Relaxed crystal structures

Pb2MgF6 (Aea2), relaxed in PBE:
{"group": "Aea2", "cell": {"a": 5.676, "b": 16.741, "c": 5.664}, "sites": [["Mg", "4a", 0, 0, 0], ["Pb", "8b", 0.4958, 0.1566, 0.0576], ["F", "8b", 0.2526, 0.2535, 0.2774], ["F", "8b", 0.082, 0.1149, 0.982], ["F", "8b", 0.2535, 0.974, 0.2418]]}

LiPbF3 (R3c), relaxed in PBE:
{"group": "R3c", "cell": {"a": 5.713, "c": 14.234}, "sites": [["Pb", "6a", 0, 0, 0.275], ["Li", "6a", 0, 0, 0.0017], ["F", "18b", 0.4487, 0.0113, 0.2362]]}

Pb2BeF6 (C2), relaxed in PBE:
{"group": "C2", "cell": {"a": 15.452, "b": 4.299, "c": 4.302, "beta": 96.02}, "sites": [["Be", "2a", 0, 0, 0], ["Pb", "4c", 0.1542, 0.3371, 0.7204], ["F", "4c", 0.0634, 0.2242, 0.2102], ["F", "4c", 0.0617, 0.8206, 0.8013], ["F", "4c", 0.2496, 0.8548, 0.7447]]}

Pb2AlF7 (Cc), relaxed in PBE:
{"group": "Cc", "cell": {"a": 5.43, "b": 14.522, "c": 7.984, "beta": 90.13}, "sites": [["Pb", "4a", 0, -0.0183, 0], ["Pb", "4a", 0.497, 0.1796, 0.2345], ["Al", "4a", 0.0217, 0.3706, 0.2554], ["F", "4a", 0.158, 0.4878, 0.2455], ["F", "4a", 0.9068, 0.2547, 0.2715], ["F", "4a", 0.7383, 0.4119, 0.347], ["F", "4a", 0.3038, 0.3253, 0.1535], ["F", "4a", 0.8891, 0.3881, 0.0431], ["F", "4a", 0.168, 0.3604, 0.4652], ["F", "4a", 0.1394, 0.0833, 0.2079]]}

Pb2YF7 (Immm), relaxed in PBE:
{"group": "Immm", "cell": {"a": 3.907, "b": 6.393, "c": 11.959}, "sites": [["Pb", "4i", 0, 0, 0.3482], ["Y", "2a", 0, 0, 0], ["F", "2d", 0.5, 0, 0.5], ["F", "4h", 0, 0.3086, 0.5], ["F", "8l", 0, 0.2054, 0.1614]]}

Pb2(BF4)F3 (P3), relaxed in PBE:
{"group": "P3", "cell": {"a": 5.655, "c": 7.315}, "sites": [["Pb", "1b", "1/3", "2/3", 0.5], ["Pb", "1c", "2/3", "1/3", 0.8873], ["B", "1a", 0, 0, 0.2099], ["F", "1a", 0, 0, 0.0176], ["F", "3d", 0.3881, 0.3883, 0.6983], ["F", "3d", 0.7899, 0.7436, 0.2746]]}

Pb2(BF4)F3 (Fdd2), no spin, relaxed in PBE:
{"group": "Fdd2", "cell": {"a": 16.341, "b": 9.698, "c": 9.548}, "sites": [["Pb", "16b", 0.0463, 0.167, 0.88], ["B", "8a", 0, 0, 0.486], ["F", "8a", 0, 0, 0.0275], ["F", "16b", 0.15, 0.2073, 0.046], ["F", "16b", -0.014, 0.8813, 0.5702], ["F", "16b", 0.0697, -0.0251, 0.4033]]}

Pb2(BF4)F3 (Fdd2), relaxed in PBE:
{"group": "Fdd2", "cell": {"a": 16.371, "b": 9.697, "c": 9.533}, "sites": [["Pb", "16b", 0.0464, 0.1668, 0.88], ["B", "8a", 0, 0, 0.4856], ["F", "8a", 0, 0, 0.0277], ["F", "16b", 0.1501, 0.207, 0.046], ["F", "16b", -0.0142, 0.8813, 0.57], ["F", "16b", 0.0696, -0.0255, 0.4028]]}

Pb2(BF4)F3 (Cc), relaxed in PBE:
{"group": "Cc", "cell": {"a": 10.614, "b": 10.074, "c": 9.276, "beta": 126.39}, "sites": [["Pb", "4a", 0.1664, 0.0441, 0.0928], ["Pb", "4a", 0.0696, 0.7175, 0.9061], ["B", "4a", 0.5662, 0.8829, 0.0213], ["F", "4a", 0.9745, 0.8826, -0.0226], ["F", "4a", 0.1366, 0.0761, 0.3256], ["F", "4a", 0.7973, 0.6632, 0.7019], ["F", "4a", 0.4872, 0.7881, 0.0576], ["F", "4a", 0.5794, 1.0044, 0.1052], ["F", "4a", 0.7132, 0.8324, 0.0855], ["F", "4a", 0.4752, 0.9034, 0.8336]]}
